Relaxed crystal structures

Ag3VO4 (P-43n), relaxed in r2SCAN+U:
{"group": "P-43n", "cell": {"a": 6.103}, "sites": [["V", "2a", 0, 0, 0], ["Ag", "6d", 0.25, 0, 0.5], ["O", "8e", 0.1638, 0.1638, 0.1638]]}

Zn3V2O8 (P4332), relaxed in r2SCAN+U:
{"group": "P4_332", "cell": {"a": 8.324}, "sites": [["V", "8c", -0.0085, -0.0085, -0.0085], ["Zn", "12d", 0.125, 0.3599, 0.8901], ["O", "8c", 0.3814, 0.3814, 0.3814], ["O", "24e", 0.1039, 0.1189, 0.8758]]}

Cd3V2O8 (P4332), relaxed in r2SCAN+U:
{"group": "P4_332", "cell": {"a": 8.834}, "sites": [["V", "8c", -0.0147, -0.0147, -0.0147], ["Cd", "12d", 0.125, 0.3507, 0.8993], ["O", "8c", 0.3797, 0.3797, 0.3797], ["O", "24e", 0.0988, 0.1002, 0.8783]]}

Hg3V2O8 (P4332), relaxed in r2SCAN+U:
{"group": "P4_332", "cell": {"a": 9.008}, "sites": [["V", "8c", -0.0167, -0.0167, -0.0167], ["Hg", "12d", 0.125, 0.3468, 0.9032], ["O", "8c", 0.3778, 0.3778, 0.3778], ["O", "24e", 0.095, 0.0962, 0.8773]]}

Zn3V2O8 (Cmce), relaxed in r2SCAN+U:
{"group": "Cmce", "cell": {"a": 6.054, "b": 11.543, "c": 8.245}, "sites": [["Zn", "4a", 0, 0, 0], ["Zn", "8e", 0.25, 0.1361, 0.25], ["V", "8f", 0, 0.1224, 0.6201], ["O", "8f", 0, 0.0006, 0.7547], ["O", "8f", 0, 0.2499, 0.7278], ["O", "16g", 0.2285, 0.1182, 0.501]]}

Zn3V2O8 (P21/c), relaxed in r2SCAN+U:
{"group": "P2_1/n", "cell": {"a": 7.787, "b": 8.521, "c": 5.298, "beta": 99.04}, "sites": [["Zn", "4e", 0.6189, 0.1303, 0.0849], ["Zn", "2d", 0, 0, 0.5], ["V", "4e", 0.1923, 0.1946, 0.0519], ["O", "4e", 0.0404, 0.1183, 0.8275], ["O", "4e", 0.1151, 0.2026, 0.3418], ["O", "4e", 0.252, 0.3715, 0.9273], ["O", "4e", 0.3704, 0.0719, 0.0893]]}
